Relaxed structures from a DFT study of the reaction C2H2(g) → C2H2* (addition to dangling bonds; one C atom bonds to each site) at neighbouring atoms of two dimers in one row (bare Ge and bare Ge) on clean Si(001)-2×1

They can include metastable forms and reference structures, such as a clean host or a free molecule. Learned potentials proposed many of the starting structures, and made any amorphous part.

A slab (Ge2H32Si110), relaxed in r2SCAN+rVV10 with the first 64 atoms held:
144
Lattice="15.3748 0 0 0 15.3748 0 0 0 22.5" pbc="T T F"
H 1.922 0.789 6
H 5.766 0.789 6
H 9.609 0.789 6
H 13.453 0.789 6
H 1.922 3.055 6
H 5.766 3.055 6
H 9.609 3.055 6
H 13.453 3.055 6
H 1.922 4.633 6
H 5.766 4.633 6
H 9.609 4.633 6
H 13.453 4.633 6
H 1.922 6.899 6
H 5.766 6.899 6
H 9.609 6.899 6
H 13.453 6.899 6
H 1.922 8.476 6
H 5.766 8.476 6
H 9.609 8.476 6
H 13.453 8.476 6
H 1.922 10.742 6
H 5.766 10.742 6
H 9.609 10.742 6
H 13.453 10.742 6
H 1.922 12.32 6
H 5.766 12.32 6
H 9.609 12.32 6
H 13.453 12.32 6
H 1.922 14.586 6
H 5.766 14.586 6
H 9.609 14.586 6
H 13.453 14.586 6
Si 1.922 1.922 6.968
Si 5.766 1.922 6.968
Si 9.609 1.922 6.968
Si 13.453 1.922 6.968
Si 1.922 5.766 6.968
Si 5.766 5.766 6.968
Si 9.609 5.766 6.968
Si 13.453 5.766 6.968
Si 1.922 9.609 6.968
Si 5.766 9.609 6.968
Si 9.609 9.609 6.968
Si 13.453 9.609 6.968
Si 1.922 13.453 6.968
Si 5.766 13.453 6.968
Si 9.609 13.453 6.968
Si 13.453 13.453 6.968
Si 0 1.922 8.327
Si 3.844 1.922 8.327
Si 7.687 1.922 8.327
Si 11.531 1.922 8.327
Si 0 5.766 8.327
Si 3.844 5.766 8.327
Si 7.687 5.766 8.327
Si 11.531 5.766 8.327
Si 0 9.609 8.327
Si 3.844 9.609 8.327
Si 7.687 9.609 8.327
Si 11.531 9.609 8.327
Si 0 13.453 8.327
Si 3.844 13.453 8.327
Si 7.687 13.453 8.327
Si 11.531 13.453 8.327
Si 3.906 0.001 9.679
Si 7.674 -0.001 9.687
Si 11.594 -0.001 9.684
Si 15.358 0 9.684
Si 3.857 3.843 9.683
Si 7.624 3.844 9.682
Si 11.548 3.844 9.685
Si 15.309 3.843 9.681
Si 3.908 7.686 9.681
Si 7.675 7.689 9.689
Si 11.592 7.689 9.686
Si 15.359 7.687 9.684
Si 3.859 11.532 9.683
Si 7.624 11.53 9.682
Si 11.549 11.531 9.684
Si 15.312 11.531 9.679
Si 1.953 0.001 10.939
Si 1.888 3.844 10.939
Si 9.579 3.845 10.941
Si 1.954 7.686 10.939
Si 1.89 11.531 10.938
Si 9.58 11.53 10.94
Si 9.641 7.696 10.956
Si 9.643 15.366 10.95
Si 5.791 0 11.136
Si 13.483 0.003 11.14
Si 5.734 3.843 11.137
Si 13.425 3.842 11.142
Si 5.794 7.687 11.141
Si 13.483 7.685 11.141
Si 5.735 11.532 11.139
Si 13.428 11.532 11.137
Si 1.923 1.923 12.267
Si 9.607 1.921 12.268
Si 1.922 5.765 12.266
Si 9.61 5.766 12.274
Si 1.923 9.609 12.265
Si 9.607 9.623 12.286
Si 9.604 13.441 12.279
Si 1.923 13.453 12.264
Si 5.763 1.921 12.544
Si 5.761 5.761 12.547
Si 5.763 9.61 12.546
Si 13.459 9.611 12.541
Si 5.764 13.457 12.544
Si 13.458 13.454 12.544
Si 13.453 1.922 12.552
Si 13.454 5.763 12.551
Si 3.738 1.815 13.802
Si 11.424 1.817 13.802
Si 0.107 2.029 13.803
Si 7.788 2.025 13.8
Si 7.787 5.623 13.794
Si 0.108 5.655 13.803
Si 3.736 5.873 13.803
Si 11.431 5.876 13.809
Si 3.737 9.503 13.8
Si 11.444 9.509 13.807
Si 0.108 9.716 13.8
Si 7.781 9.748 13.802
Si 0.109 13.346 13.8
Si 7.782 13.352 13.806
Si 11.436 13.549 13.8
Si 3.738 13.561 13.799
Si 0.996 0 14.533
Si 2.856 3.843 14.541
Si 10.534 3.846 14.533
Si 0.992 7.686 14.534
Si 2.853 11.532 14.534
Si 8.671 15.373 14.519
Ge 8.653 7.688 14.603
Si 10.566 11.529 14.558
Si 10.894 15.37 15.249
Si 3.219 0 15.26
Si 0.631 3.843 15.263
Si 8.31 3.829 15.259
Si 3.215 7.689 15.26
Si 10.962 7.693 15.286
Si 0.628 11.531 15.258
Ge 8.27 11.546 15.408

A slab (Ge2H32Si110), relaxed in r2SCAN+rVV10 with the first 64 atoms held:
144
Lattice="15.3748 0 0 0 15.3748 0 0 0 25" pbc="T T F"
H 1.922 0.789 6
H 5.766 0.789 6
H 9.609 0.789 6
H 13.453 0.789 6
H 1.922 3.055 6
H 5.766 3.055 6
H 9.609 3.055 6
H 13.453 3.055 6
H 1.922 4.633 6
H 5.766 4.633 6
H 9.609 4.633 6
H 13.453 4.633 6
H 1.922 6.899 6
H 5.766 6.899 6
H 9.609 6.899 6
H 13.453 6.899 6
H 1.922 8.476 6
H 5.766 8.476 6
H 9.609 8.476 6
H 13.453 8.476 6
H 1.922 10.742 6
H 5.766 10.742 6
H 9.609 10.742 6
H 13.453 10.742 6
H 1.922 12.32 6
H 5.766 12.32 6
H 9.609 12.32 6
H 13.453 12.32 6
H 1.922 14.586 6
H 5.766 14.586 6
H 9.609 14.586 6
H 13.453 14.586 6
Si 1.922 1.922 6.968
Si 5.766 1.922 6.968
Si 9.609 1.922 6.968
Si 13.453 1.922 6.968
Si 1.922 5.766 6.968
Si 5.766 5.766 6.968
Si 9.609 5.766 6.968
Si 13.453 5.766 6.968
Si 1.922 9.609 6.968
Si 5.766 9.609 6.968
Si 9.609 9.609 6.968
Si 13.453 9.609 6.968
Si 1.922 13.453 6.968
Si 5.766 13.453 6.968
Si 9.609 13.453 6.968
Si 13.453 13.453 6.968
Si 0 1.922 8.327
Si 3.844 1.922 8.327
Si 7.687 1.922 8.327
Si 11.531 1.922 8.327
Si 0 5.766 8.327
Si 3.844 5.766 8.327
Si 7.687 5.766 8.327
Si 11.531 5.766 8.327
Si 0 9.609 8.327
Si 3.844 9.609 8.327
Si 7.687 9.609 8.327
Si 11.531 9.609 8.327
Si 0 13.453 8.327
Si 3.844 13.453 8.327
Si 7.687 13.453 8.327
Si 11.531 13.453 8.327
Si 3.908 0.001 9.679
Si 7.673 -0.002 9.688
Si 11.593 -0.001 9.684
Si 15.36 0.001 9.683
Si 3.858 3.843 9.684
Si 7.622 3.844 9.682
Si 11.547 3.844 9.684
Si 15.311 3.843 9.681
Si 3.91 7.686 9.681
Si 7.674 7.689 9.689
Si 11.591 7.689 9.686
Si 15.359 7.687 9.684
Si 3.86 11.531 9.684
Si 7.622 11.531 9.682
Si 11.548 11.531 9.684
Si 15.313 11.531 9.679
Si 1.954 0.001 10.938
Si 1.889 3.843 10.941
Si 9.578 3.845 10.94
Si 1.955 7.687 10.938
Si 1.891 11.531 10.939
Si 9.579 11.53 10.939
Si 9.639 7.696 10.956
Si 9.641 15.367 10.951
Si 5.791 0.002 11.138
Si 13.483 0.001 11.138
Si 5.734 3.841 11.139
Si 13.425 3.843 11.139
Si 5.794 7.686 11.143
Si 13.482 7.686 11.139
Si 5.735 11.533 11.14
Si 13.428 11.531 11.136
Si 1.92 1.92 12.267
Si 9.608 1.922 12.268
Si 1.92 5.766 12.266
Si 9.611 5.765 12.274
Si 1.922 9.608 12.265
Si 9.607 9.623 12.286
Si 9.604 13.44 12.279
Si 1.921 13.454 12.264
Si 5.763 1.921 12.549
Si 13.453 1.922 12.546
Si 13.452 5.763 12.547
Si 5.762 9.61 12.546
Si 13.459 9.611 12.542
Si 5.763 13.458 12.546
Si 13.459 13.453 12.542
Si 5.761 5.761 12.55
Si 3.735 1.815 13.803
Si 11.426 1.817 13.801
Si 0.104 2.026 13.802
Si 7.79 2.026 13.801
Si 7.789 5.62 13.794
Si 0.105 5.659 13.801
Si 3.735 5.872 13.803
Si 11.431 5.877 13.809
Si 3.737 9.502 13.8
Si 11.444 9.508 13.808
Si 0.108 9.716 13.799
Si 7.78 9.748 13.802
Si 0.108 13.345 13.8
Si 7.781 13.354 13.806
Si 11.437 13.547 13.799
Si 3.736 13.564 13.8
Si 0.988 -0.001 14.54
Si 8.679 -0.002 14.514
Si 2.845 3.843 14.532
Si 10.544 3.846 14.541
Si 0.99 7.687 14.537
Si 2.851 11.533 14.531
Ge 8.655 7.687 14.599
Si 10.565 11.528 14.558
Si 10.9 15.369 15.247
Si 3.213 0 15.263
Si 0.622 3.843 15.259
Si 8.318 3.829 15.262
Si 3.215 7.688 15.262
Si 10.961 7.693 15.287
Si 0.629 11.53 15.257
Ge 8.269 11.546 15.407

A slab (C2Ge2H34Si110), relaxed in r2SCAN+rVV10 with the first 64 atoms held:
148
Lattice="15.3748 0 0 0 15.3748 0 0 0 25" pbc="T T F"
H 1.922 0.789 6
H 5.766 0.789 6
H 9.609 0.789 6
H 13.453 0.789 6
H 1.922 3.055 6
H 5.766 3.055 6
H 9.609 3.055 6
H 13.453 3.055 6
H 1.922 4.633 6
H 5.766 4.633 6
H 9.609 4.633 6
H 13.453 4.633 6
H 1.922 6.899 6
H 5.766 6.899 6
H 9.609 6.899 6
H 13.453 6.899 6
H 1.922 8.476 6
H 5.766 8.476 6
H 9.609 8.476 6
H 13.453 8.476 6
H 1.922 10.742 6
H 5.766 10.742 6
H 9.609 10.742 6
H 13.453 10.742 6
H 1.922 12.32 6
H 5.766 12.32 6
H 9.609 12.32 6
H 13.453 12.32 6
H 1.922 14.586 6
H 5.766 14.586 6
H 9.609 14.586 6
H 13.453 14.586 6
Si 1.922 1.922 6.968
Si 5.766 1.922 6.968
Si 9.609 1.922 6.968
Si 13.453 1.922 6.968
Si 1.922 5.766 6.968
Si 5.766 5.766 6.968
Si 9.609 5.766 6.968
Si 13.453 5.766 6.968
Si 1.922 9.609 6.968
Si 5.766 9.609 6.968
Si 9.609 9.609 6.968
Si 13.453 9.609 6.968
Si 1.922 13.453 6.968
Si 5.766 13.453 6.968
Si 9.609 13.453 6.968
Si 13.453 13.453 6.968
Si 0 1.922 8.327
Si 3.844 1.922 8.327
Si 7.687 1.922 8.327
Si 11.531 1.922 8.327
Si 0 5.766 8.327
Si 3.844 5.766 8.327
Si 7.687 5.766 8.327
Si 11.531 5.766 8.327
Si 0 9.609 8.327
Si 3.844 9.609 8.327
Si 7.687 9.609 8.327
Si 11.531 9.609 8.327
Si 0 13.453 8.327
Si 3.844 13.453 8.327
Si 7.687 13.453 8.327
Si 11.531 13.453 8.327
Si 3.905 0.001 9.679
Si 7.671 -0.001 9.687
Si 11.591 -0.001 9.684
Si 15.357 0 9.683
Si 3.858 3.843 9.684
Si 7.627 3.845 9.685
Si 11.547 3.843 9.684
Si 15.31 3.844 9.681
Si 3.908 7.687 9.68
Si 7.675 7.689 9.689
Si 11.593 7.688 9.685
Si 15.359 7.687 9.684
Si 3.862 11.531 9.685
Si 7.628 11.53 9.685
Si 11.548 11.532 9.684
Si 15.312 11.531 9.679
Si 1.952 0.001 10.938
Si 1.889 3.844 10.94
Si 9.583 3.847 10.946
Si 1.955 7.687 10.938
Si 1.891 11.531 10.938
Si 9.585 11.524 10.946
Si 9.642 7.693 10.954
Si 9.638 15.367 10.95
Si 5.789 0.001 11.137
Si 13.481 0.002 11.138
Si 5.734 3.841 11.138
Si 13.424 3.846 11.139
Si 5.792 7.686 11.138
Si 13.482 7.687 11.139
Si 5.738 11.532 11.142
Si 13.427 11.531 11.135
Si 1.917 1.922 12.267
Si 9.606 1.921 12.269
Si 1.92 5.767 12.267
Si 9.612 5.766 12.275
Si 1.921 9.609 12.265
Si 9.61 9.616 12.286
Si 9.604 13.441 12.277
Si 1.919 13.454 12.264
Si 5.758 1.92 12.548
Si 13.45 1.924 12.544
Si 5.758 5.763 12.545
Si 13.446 5.766 12.548
Si 5.764 9.606 12.547
Si 13.45 9.611 12.541
Si 5.76 13.459 12.546
Si 13.454 13.453 12.541
Si 3.731 1.814 13.804
Si 11.424 1.822 13.799
Si 0.1 2.032 13.801
Si 7.785 2.02 13.801
Si 7.798 5.637 13.761
Si 0.101 5.659 13.799
Si 3.736 5.874 13.803
Si 11.429 5.901 13.817
Si 3.737 9.502 13.8
Si 11.439 9.491 13.815
Si 0.102 9.717 13.797
Si 7.798 9.732 13.777
Si 0.103 13.344 13.798
Si 7.78 13.36 13.803
Si 11.432 13.548 13.801
Si 3.732 13.565 13.802
Si 0.978 0.001 14.535
Si 8.684 0 14.522
Si 2.846 3.845 14.533
Si 10.55 3.862 14.517
Si 0.984 7.688 14.536
Si 2.847 11.532 14.528
Si 10.568 11.518 14.546
Ge 8.578 7.679 14.776
Si 8.32 3.84 15.224
Si 3.201 0.001 15.263
Si 0.623 3.846 15.262
Si 3.211 7.689 15.262
Si 10.988 7.697 15.344
Si 0.625 11.53 15.259
Si 10.906 15.373 15.251
Ge 8.274 11.541 15.367
C 7.276 8.248 16.891
H 6.986 9.278 16.891
C 7.632 7.092 16.956
H 7.867 6.057 17.109

A slab (C2Ge2H36Si110), relaxed in r2SCAN+rVV10 with the first 64 atoms held:
150
Lattice="15.3748 0 0 0 15.3748 0 0 0 25" pbc="T T F"
H 1.922 0.789 6
H 5.766 0.789 6
H 9.609 0.789 6
H 13.453 0.789 6
H 1.922 3.055 6
H 5.766 3.055 6
H 9.609 3.055 6
H 13.453 3.055 6
H 1.922 4.633 6
H 5.766 4.633 6
H 9.609 4.633 6
H 13.453 4.633 6
H 1.922 6.899 6
H 5.766 6.899 6
H 9.609 6.899 6
H 13.453 6.899 6
H 1.922 8.476 6
H 5.766 8.476 6
H 9.609 8.476 6
H 13.453 8.476 6
H 1.922 10.742 6
H 5.766 10.742 6
H 9.609 10.742 6
H 13.453 10.742 6
H 1.922 12.32 6
H 5.766 12.32 6
H 9.609 12.32 6
H 13.453 12.32 6
H 1.922 14.586 6
H 5.766 14.586 6
H 9.609 14.586 6
H 13.453 14.586 6
Si 1.922 1.922 6.968
Si 5.766 1.922 6.968
Si 9.609 1.922 6.968
Si 13.453 1.922 6.968
Si 1.922 5.766 6.968
Si 5.766 5.766 6.968
Si 9.609 5.766 6.968
Si 13.453 5.766 6.968
Si 1.922 9.609 6.968
Si 5.766 9.609 6.968
Si 9.609 9.609 6.968
Si 13.453 9.609 6.968
Si 1.922 13.453 6.968
Si 5.766 13.453 6.968
Si 9.609 13.453 6.968
Si 13.453 13.453 6.968
Si 0 1.922 8.327
Si 3.844 1.922 8.327
Si 7.687 1.922 8.327
Si 11.531 1.922 8.327
Si 0 5.766 8.327
Si 3.844 5.766 8.327
Si 7.687 5.766 8.327
Si 11.531 5.766 8.327
Si 0 9.609 8.327
Si 3.844 9.609 8.327
Si 7.687 9.609 8.327
Si 11.531 9.609 8.327
Si 0 13.453 8.327
Si 3.844 13.453 8.327
Si 7.687 13.453 8.327
Si 11.531 13.453 8.327
Si 3.904 -0.001 9.686
Si 15.345 0 9.69
Si 3.866 3.846 9.694
Si 7.63 3.848 9.695
Si 15.309 3.843 9.682
Si 11.528 3.85 9.701
Si 3.9 7.679 9.669
Si 7.67 7.684 9.677
Si 11.606 7.675 9.668
Si 15.363 7.685 9.683
Si 3.859 11.538 9.676
Si 7.638 11.532 9.678
Si 11.573 11.545 9.666
Si 15.321 11.535 9.677
Si 7.67 15.373 9.694
Si 11.567 15.367 9.704
Si 1.945 0.002 10.939
Si 1.889 3.842 10.941
Si 1.956 7.684 10.94
Si 9.652 7.66 10.909
Si 1.897 11.532 10.94
Si 9.613 11.56 10.909
Si 9.566 3.873 10.996
Si 9.612 15.35 10.998
Si 5.792 -0.001 11.149
Si 13.419 3.839 11.139
Si 5.778 7.664 11.115
Si 13.486 7.683 11.131
Si 5.737 11.547 11.116
Si 13.442 11.543 11.13
Si 5.745 3.853 11.161
Si 13.464 15.37 11.154
Si 9.721 9.61 12.133
Si 1.918 1.921 12.27
Si 9.592 1.926 12.295
Si 1.918 5.764 12.268
Si 9.543 5.809 12.334
Si 1.944 9.608 12.266
Si 9.59 13.413 12.335
Si 1.912 13.454 12.266
Si 13.455 5.762 12.542
Si 5.739 9.605 12.463
Si 13.491 9.613 12.516
Si 5.76 1.921 12.56
Si 13.44 1.923 12.561
Si 5.775 5.776 12.584
Si 5.758 13.448 12.561
Si 13.431 13.449 12.568
Si 7.857 9.597 13.461
Si 11.458 9.614 13.72
Si 3.731 1.817 13.809
Si 11.412 1.823 13.827
Si 0.1 2.025 13.804
Si 7.779 2.024 13.831
Si 0.103 5.655 13.806
Si 11.423 5.82 13.79
Si 3.732 5.873 13.803
Si 3.763 9.501 13.801
Si 0.125 9.715 13.79
Si 0.097 13.341 13.803
Si 11.395 13.487 13.832
Si 3.726 13.565 13.798
Si 7.772 5.765 13.918
Si 7.747 13.354 13.889
Si 2.848 3.846 14.544
Si 0.997 7.685 14.532
Si 2.862 11.528 14.528
Si 0.985 15.369 14.538
Si 8.686 0.007 14.583
Si 10.486 3.832 14.567
Si 10.806 7.747 14.989
Ge 8.358 7.878 15.002
Ge 8.425 11.292 15.008
Si 10.867 11.501 14.984
Si 10.905 15.353 15.233
Si 3.209 0 15.265
Si 0.622 3.84 15.263
Si 8.275 3.859 15.26
Si 3.222 7.689 15.26
Si 0.639 11.524 15.255
H 11.362 7.768 16.373
H 11.383 11.432 16.383
C 7.791 8.934 16.602
C 7.806 10.275 16.605
H 7.522 8.405 17.514
H 7.551 10.81 17.518

A slab (C2Ge2H34Si110), relaxed in r2SCAN+rVV10 with the first 64 atoms held:
148
Lattice="15.3748 0 0 0 15.3748 0 0 0 25" pbc="T T F"
H 1.922 0.789 6
H 5.766 0.789 6
H 9.609 0.789 6
H 13.453 0.789 6
H 1.922 3.055 6
H 5.766 3.055 6
H 9.609 3.055 6
H 13.453 3.055 6
H 1.922 4.633 6
H 5.766 4.633 6
H 9.609 4.633 6
H 13.453 4.633 6
H 1.922 6.899 6
H 5.766 6.899 6
H 9.609 6.899 6
H 13.453 6.899 6
H 1.922 8.476 6
H 5.766 8.476 6
H 9.609 8.476 6
H 13.453 8.476 6
H 1.922 10.742 6
H 5.766 10.742 6
H 9.609 10.742 6
H 13.453 10.742 6
H 1.922 12.32 6
H 5.766 12.32 6
H 9.609 12.32 6
H 13.453 12.32 6
H 1.922 14.586 6
H 5.766 14.586 6
H 9.609 14.586 6
H 13.453 14.586 6
Si 1.922 1.922 6.968
Si 5.766 1.922 6.968
Si 9.609 1.922 6.968
Si 13.453 1.922 6.968
Si 1.922 5.766 6.968
Si 5.766 5.766 6.968
Si 9.609 5.766 6.968
Si 13.453 5.766 6.968
Si 1.922 9.609 6.968
Si 5.766 9.609 6.968
Si 9.609 9.609 6.968
Si 13.453 9.609 6.968
Si 1.922 13.453 6.968
Si 5.766 13.453 6.968
Si 9.609 13.453 6.968
Si 13.453 13.453 6.968
Si 0 1.922 8.327
Si 3.844 1.922 8.327
Si 7.687 1.922 8.327
Si 11.531 1.922 8.327
Si 0 5.766 8.327
Si 3.844 5.766 8.327
Si 7.687 5.766 8.327
Si 11.531 5.766 8.327
Si 0 9.609 8.327
Si 3.844 9.609 8.327
Si 7.687 9.609 8.327
Si 11.531 9.609 8.327
Si 0 13.453 8.327
Si 3.844 13.453 8.327
Si 7.687 13.453 8.327
Si 11.531 13.453 8.327
Si 3.903 -0.001 9.685
Si 15.345 0 9.689
Si 3.865 3.846 9.693
Si 7.628 3.849 9.694
Si 15.31 3.843 9.68
Si 11.526 3.851 9.701
Si 3.9 7.678 9.668
Si 7.673 7.684 9.68
Si 11.604 7.675 9.669
Si 15.364 7.685 9.681
Si 3.859 11.539 9.675
Si 7.642 11.531 9.682
Si 11.572 11.544 9.668
Si 15.322 11.535 9.676
Si 7.668 15.372 9.693
Si 11.564 15.366 9.705
Si 1.944 0.002 10.939
Si 1.888 3.842 10.94
Si 1.956 7.684 10.939
Si 9.654 7.653 10.919
Si 1.898 11.532 10.939
Si 9.618 11.556 10.92
Si 9.563 3.872 10.994
Si 9.608 15.347 10.998
Si 5.79 0.001 11.148
Si 13.421 3.839 11.136
Si 5.777 7.662 11.113
Si 13.487 7.683 11.129
Si 5.736 11.549 11.115
Si 13.443 11.545 11.129
Si 13.464 -0.001 11.151
Si 5.743 3.853 11.16
Si 9.719 9.603 12.148
Si 1.916 1.922 12.269
Si 9.587 1.923 12.288
Si 1.918 5.764 12.267
Si 9.54 5.803 12.346
Si 1.945 9.608 12.265
Si 9.586 13.41 12.344
Si 1.912 13.455 12.265
Si 13.465 5.762 12.537
Si 5.73 9.604 12.457
Si 13.502 9.614 12.512
Si 5.76 1.922 12.56
Si 13.442 1.926 12.557
Si 5.774 5.775 12.584
Si 5.756 13.451 12.56
Si 13.438 13.452 12.563
Si 7.842 9.596 13.457
Si 11.482 9.623 13.73
Si 3.729 1.816 13.808
Si 11.409 1.835 13.811
Si 0.099 2.028 13.806
Si 7.778 2.031 13.829
Si 0.107 5.655 13.807
Si 11.441 5.817 13.793
Si 3.73 5.875 13.802
Si 3.761 9.5 13.802
Si 0.129 9.718 13.791
Si 0.1 13.343 13.803
Si 11.408 13.507 13.829
Si 3.724 13.567 13.798
Si 7.766 5.756 13.923
Si 7.741 13.357 13.892
Si 2.849 3.846 14.543
Si 0.997 7.686 14.533
Si 2.863 11.529 14.528
Si 0.983 15.373 14.54
Si 8.681 0.012 14.577
Si 10.489 3.842 14.563
Si 10.784 7.744 14.935
Si 10.849 11.517 14.935
Ge 8.335 7.875 14.999
Ge 8.414 11.292 15.003
Si 10.901 15.371 15.22
Si 3.207 0.001 15.267
Si 0.625 3.841 15.266
Si 8.277 3.857 15.271
Si 3.221 7.689 15.263
Si 0.641 11.527 15.258
C 7.784 8.935 16.601
C 7.802 10.276 16.603
H 7.518 8.407 17.515
H 7.553 10.812 17.516
